Relaxed structures: Fm-3m ThSe(100) on F-43m BP(100)

5 cells of ThSe(100) on 8 of BP(100), with [031] along [001]; the film is strained by −3.4% and −3.4% in the plane and +1.6% along its normal. The learned potential PET-MAD placed the film on the substrate, for up to three pairs of terminations. DFT then relaxed up to 6 Å on each side of the interface, with the rest of the substrate held and the rest of the film rigid, and the same atoms of each slab alone.

The interface (80 B, 80 P, 20 Se and 20 Th atoms), relaxed in r2SCAN+rVV10:
200
Lattice="6.4021 6.4021 0 -6.4021 6.4021 0 0 0 48" pbc="T T F"
B 3.195 3.197 7.175
B -0.006 6.398 7.175
B 6.396 6.398 7.175
B 3.195 9.599 7.175
P -0.001 1.741 7.45
P -3.202 4.942 7.45
P 3.2 4.942 7.45
P -0.001 8.143 7.45
P 0.002 4.653 7.452
P -3.199 7.854 7.452
P 3.203 7.854 7.452
P 0.002 11.055 7.452
B -1.598 1.602 8.648
B 1.6 1.599 8.646
B -4.799 4.803 8.648
B -1.601 4.8 8.646
B 1.603 4.803 8.648
B 4.801 4.8 8.646
B -1.598 8.004 8.648
B 1.6 8.001 8.646
P -1.596 3.201 9.791
P 1.599 3.201 9.79
P -4.797 6.402 9.791
P -1.602 6.402 9.79
P 1.605 6.402 9.791
P 4.8 6.402 9.79
P -1.596 9.603 9.791
P 1.599 9.603 9.79
B 0 0 10.916
B -3.201 3.201 10.916
B 0.001 3.202 10.916
B 3.201 3.201 10.916
B -3.2 6.403 10.916
B 0 6.402 10.916
B 3.202 6.403 10.916
B 0.001 9.604 10.916
P 0 1.601 12.047
P -3.201 4.802 12.047
P 0 4.802 12.047
P 3.201 4.802 12.047
P -3.201 8.003 12.047
P 0 8.003 12.047
P 3.201 8.003 12.047
P 0 11.204 12.047
B -1.601 1.601 13.178
B 1.6 1.601 13.178
B -4.802 4.802 13.178
B -1.6 4.802 13.178
B 1.601 4.802 13.178
B 4.802 4.802 13.178
B -1.601 8.003 13.178
B 1.601 8.003 13.178
P -1.601 3.201 14.31
P 1.6 3.201 14.31
P -4.802 6.402 14.31
P -1.601 6.402 14.31
P 1.6 6.402 14.31
P 4.802 6.402 14.31
P -1.601 9.603 14.31
P 1.601 9.603 14.31
B 0 0 15.442
B -3.201 3.201 15.442
B 0 3.201 15.442
B 3.201 3.201 15.442
B -3.201 6.402 15.442
B 0 6.402 15.442
B 3.201 6.402 15.442
B 0 9.603 15.442
P 0 1.601 16.574
P -3.201 4.802 16.574
P 0 4.802 16.574
P 3.201 4.802 16.574
P -3.201 8.003 16.574
P 0 8.003 16.574
P 3.201 8.003 16.574
P 0 11.204 16.574
B -1.601 1.601 17.705
B 1.601 1.601 17.705
B -4.802 4.802 17.705
B -1.6 4.802 17.705
B 1.601 4.802 17.705
B 4.802 4.802 17.705
B -1.601 8.003 17.705
B 1.601 8.003 17.705
P -1.601 3.201 18.837
P 1.6 3.201 18.837
P -4.802 6.402 18.837
P -1.601 6.402 18.837
P 1.6 6.402 18.837
P 4.802 6.402 18.837
P -1.601 9.603 18.837
P 1.601 9.603 18.837
B 0 0 19.969
B -3.201 3.201 19.969
B 0 3.201 19.969
B 3.201 3.201 19.969
B -3.201 6.402 19.969
B 0 6.402 19.969
B 3.201 6.402 19.969
B 0 9.603 19.969
P 0 1.601 21.101
P -3.201 4.802 21.101
P 0 4.802 21.101
P 3.201 4.802 21.101
P -3.201 8.003 21.101
P 0 8.003 21.101
P 3.201 8.003 21.101
P 0 11.204 21.101
B -1.601 1.601 22.232
B 1.6 1.601 22.232
B -4.802 4.802 22.232
B -1.6 4.802 22.232
B 1.601 4.802 22.232
B 4.802 4.802 22.232
B -1.601 8.003 22.232
B 1.601 8.003 22.232
P -1.601 3.197 23.368
P 1.602 3.197 23.359
P -4.807 6.407 23.358
P -1.602 6.408 23.368
P 1.609 6.41 23.358
P 4.807 6.401 23.379
P -1.608 9.607 23.378
P 1.592 9.596 23.359
B 0.016 3.189 24.492
B 3.18 3.202 24.513
B -6.383 6.39 24.514
B -3.221 6.404 24.488
B 0.017 6.421 24.483
B 3.198 6.387 24.504
B 0.001 9.607 24.503
B 3.185 9.574 24.486
P -3.236 4.784 25.577
P 0.033 4.813 25.578
P -3.226 8.001 25.648
P 0.003 8.018 25.639
P 3.198 7.977 25.644
P 0.017 1.589 25.652
P 3.188 4.801 25.659
P 0.008 11.195 25.659
B -1.602 4.788 26.579
B 1.58 4.838 26.812
B -4.804 7.997 26.824
B -1.622 8.005 26.754
B 1.597 7.997 26.802
B 4.82 7.959 26.772
B -1.604 11.188 26.754
B 1.619 11.153 26.81
P -1.583 3.275 27.728
P -1.618 6.296 27.731
P 1.558 3.253 27.987
P -4.76 6.346 27.983
P 4.848 6.326 27.989
P 1.451 6.437 28.02
P -1.638 9.62 27.962
P 1.759 9.562 28.024
B 3.196 7.026 28.652
B 0.019 8.988 28.67
B -0.107 2.931 28.825
B -3.098 6.656 28.825
Th 0.269 10.888 30.138
Th -2.43 2.719 30.216
Th 2.876 5.254 30.243
Th -0.788 6.977 30.198
Th 1.609 1.627 30.34
Se 0.273 4.276 31.53
Se -3.55 5.388 31.547
Se 5.332 6.776 31.586
Se -2.147 9.324 31.571
Se 1.609 8.007 31.657
Th 2.209 3.562 33.768
Th -1.623 4.843 33.753
Th -5.448 6.123 33.791
Th 3.476 7.372 33.89
Th -0.307 8.7 33.871
Se -0.348 2.291 34.576
Se 4.787 4.833 34.59
Se 0.914 6.1 34.601
Se -2.887 7.402 34.575
Se 2.244 9.978 34.598
Se 2.223 3.567 37.045
Se -1.618 4.848 37.045
Se -5.459 6.128 37.045
Se 3.504 7.408 37.045
Se -0.337 8.689 37.045
Th -0.338 2.288 37.578
Th 4.784 4.849 37.578
Th 0.943 6.129 37.578
Th -2.898 7.41 37.578
Th 2.223 9.97 37.578
Th 2.214 3.552 39.989
Th -1.628 4.832 39.989
Th -5.469 6.113 39.989
Th 3.494 7.393 39.989
Th -0.347 8.674 39.989
Se -0.348 2.272 40.742
Se 4.774 4.833 40.742
Se 0.933 6.114 40.742
Se -2.909 7.394 40.742
Se 2.213 9.955 40.742

The strained slab of Fm-3m ThSe(100) alone (20 Se and 20 Th atoms), relaxed in r2SCAN+rVV10:
40
Lattice="6.4021 6.4021 0 -6.4021 6.4021 0 0 0 23.04" pbc="T T F"
Se 2.236 4.615 6.542
Se -1.606 5.895 6.542
Se -5.447 7.176 6.542
Se 3.516 8.456 6.542
Se -0.325 9.736 6.542
Th -0.325 3.334 7.311
Th -4.167 4.615 7.311
Th 4.796 5.895 7.311
Th 0.955 7.176 7.311
Th -2.886 8.456 7.311
Th 2.236 4.615 9.765
Th -1.606 5.895 9.765
Th -5.447 7.176 9.765
Th 3.516 8.456 9.765
Th -0.325 9.737 9.765
Se -0.325 3.335 10.347
Se -4.167 4.615 10.347
Se 4.796 5.896 10.347
Se 0.955 7.176 10.347
Se -2.886 8.456 10.347
Se 2.236 4.615 12.838
Se -1.605 5.896 12.838
Se -5.447 7.176 12.838
Se 3.516 8.456 12.838
Se -0.325 9.737 12.838
Th -0.325 3.336 13.37
Th -4.166 4.616 13.37
Th 4.797 5.897 13.37
Th 0.955 7.177 13.37
Th -2.886 8.457 13.37
Th 2.226 4.6 15.782
Th -1.615 5.88 15.782
Th -5.456 7.161 15.782
Th 3.507 8.441 15.782
Th -0.335 9.722 15.782
Se -0.335 3.32 16.534
Se -4.176 4.601 16.534
Se 4.787 5.881 16.534
Se 0.945 7.162 16.534
Se -2.896 8.442 16.534

The interface (80 B, 80 P, 20 Se and 20 Th atoms), relaxed in r2SCAN+rVV10:
200
Lattice="6.4021 6.4021 0 -6.4021 6.4021 0 0 0 50.4" pbc="T T F"
P 0.001 4.794 7.576
P -3.2 7.995 7.576
P 3.202 7.995 7.576
P 0.001 11.196 7.576
B -1.128 4.801 9.046
B 1.129 4.803 9.049
B -4.329 8.002 9.046
B -2.072 8.004 9.049
B 2.073 8.002 9.046
B 4.33 8.004 9.049
B -1.128 11.203 9.046
B 1.129 11.205 9.049
P -1.6 3.201 10.025
P 1.602 3.201 10.024
P -4.801 6.402 10.025
P -1.599 6.402 10.024
P 1.602 6.402 10.025
P 4.803 6.402 10.024
P -1.599 9.603 10.025
P 1.602 9.603 10.024
B 0.001 0.044 11.179
B -3.2 3.245 11.179
B 0.001 3.156 11.181
B 3.202 3.245 11.179
B -3.2 6.357 11.181
B 0.001 6.446 11.179
B 3.202 6.357 11.181
B 0.001 9.558 11.181
P 0 1.599 12.33
P -3.201 4.801 12.33
P 0.001 4.801 12.292
P 3.201 4.801 12.33
P -3.2 8.002 12.292
P 0 8.002 12.33
P 3.202 8.002 12.292
P 0.001 11.203 12.292
B -1.601 1.601 13.443
B 1.6 1.601 13.443
B -4.802 4.802 13.443
B -1.6 4.802 13.443
B 1.601 4.802 13.443
B 4.802 4.802 13.443
B -1.601 8.003 13.443
B 1.601 8.003 13.443
P -1.601 3.201 14.574
P 1.6 3.201 14.574
P -4.802 6.402 14.574
P -1.601 6.402 14.574
P 1.6 6.402 14.574
P 4.802 6.402 14.574
P -1.601 9.603 14.574
P 1.601 9.603 14.574
B 0 0 15.706
B -3.201 3.201 15.706
B 0 3.201 15.706
B 3.201 3.201 15.706
B -3.201 6.402 15.706
B 0 6.402 15.706
B 3.201 6.402 15.706
B 0 9.603 15.706
P 0 1.601 16.838
P -3.201 4.802 16.838
P 0 4.802 16.838
P 3.201 4.802 16.838
P -3.201 8.003 16.838
P 0 8.003 16.838
P 3.201 8.003 16.838
P 0 11.204 16.838
B -1.601 1.601 17.97
B 1.601 1.601 17.97
B -4.802 4.802 17.97
B -1.6 4.802 17.97
B 1.601 4.802 17.97
B 4.802 4.802 17.97
B -1.601 8.003 17.97
B 1.601 8.003 17.97
P -1.601 3.201 19.101
P 1.6 3.201 19.101
P -4.802 6.402 19.101
P -1.601 6.402 19.101
P 1.6 6.402 19.101
P 4.802 6.402 19.101
P -1.601 9.603 19.101
P 1.601 9.603 19.101
B 0 0 20.233
B -3.201 3.201 20.233
B 0 3.201 20.233
B 3.201 3.201 20.233
B -3.201 6.402 20.233
B 0 6.402 20.233
B 3.201 6.402 20.233
B 0 9.603 20.233
P 0 1.601 21.365
P -3.201 4.802 21.365
P 0 4.802 21.365
P 3.201 4.802 21.365
P -3.201 8.003 21.365
P 0 8.003 21.365
P 3.201 8.003 21.365
P 0 11.204 21.365
B -1.601 1.601 22.497
B 1.6 1.601 22.497
B -4.802 4.802 22.497
B -1.6 4.802 22.497
B 1.601 4.802 22.497
B 4.802 4.802 22.497
B -1.601 8.003 22.497
B 1.601 8.003 22.497
P -1.601 3.201 23.628
P 1.6 3.201 23.628
P -4.802 6.402 23.628
P -1.601 6.402 23.628
P 1.6 6.402 23.628
P 4.802 6.402 23.628
P -1.601 9.603 23.628
P 1.601 9.603 23.628
B 0.006 0.019 24.755
B -3.204 3.211 24.754
B 0.007 3.184 24.754
B 3.201 3.205 24.768
B -3.2 6.403 24.773
B -0.006 6.423 24.759
B 3.199 6.398 24.759
B -0.004 9.589 24.753
P 0.003 4.8 25.828
P 0.005 11.203 25.828
P 0.032 1.605 25.945
P -3.204 4.798 25.908
P 3.206 4.799 25.908
P -3.184 8.009 25.916
P 3.192 8.011 25.871
P -0.023 8.01 25.95
B -1.538 4.797 26.978
B 1.537 4.793 26.986
B 1.619 8.031 27.035
B 4.773 8.006 27.005
B -1.533 11.203 26.977
B 1.542 11.202 26.986
B -4.716 7.998 27.117
B -1.655 8.03 27.14
P -1.589 3.225 28.147
P 1.587 6.381 28.134
P 4.833 6.395 28.107
P -4.79 6.328 28.233
P -1.628 6.303 28.245
P 1.56 9.637 28.179
P 1.643 3.283 28.262
P -1.572 9.702 28.273
B -3.202 3.711 29.109
B 3.224 5.917 29.055
B -0.02 0.091 29.231
B 0.003 2.829 29.156
B 3.24 4.041 29.182
B -3.215 5.58 29.187
B -0.009 6.72 29.166
B 0.032 9.609 29.384
P -0.215 1.616 30.585
P 0.049 7.945 30.598
P -3.361 4.555 30.841
P 3.348 5.099 30.805
Th 3.025 7.926 30.936
Th -0.027 11.508 31.436
Se 0.292 5.174 33.104
Th 1.057 2.469 33.251
Se -3.947 6.413 33.254
Se 1.296 9.207 33.347
Se -2.493 10.131 33.322
Se 4.772 7.404 33.429
Th -1.115 7.631 33.378
Th -2.447 3.957 33.654
Th 0.04 5.156 36.09
Th -1.224 1.361 36.218
Th -3.732 6.435 36.181
Th 1.356 9.002 36.229
Th -2.464 10.243 36.18
Se 1.368 2.606 36.425
Se -1.184 7.711 36.528
Se 2.62 6.41 36.582
Se 0.081 11.587 36.566
Se -2.494 3.887 36.7
Se -1.193 1.329 39.172
Se 0.087 5.17 39.172
Se -3.754 6.45 39.172
Se 1.367 9.011 39.172
Se -2.474 10.292 39.172
Th 1.367 2.61 39.705
Th -2.474 3.891 39.705
Th 2.648 6.452 39.705
Th -1.194 7.732 39.705
Th 0.087 11.573 39.705
Th -1.203 1.313 42.116
Th 0.077 5.155 42.116
Th -3.764 6.435 42.116
Th 1.358 8.996 42.116
Th -2.484 10.276 42.116
Se 1.357 2.595 42.869
Se -2.484 3.875 42.869
Se 2.638 6.436 42.869
Se -1.204 7.716 42.869
Se 0.077 11.558 42.869
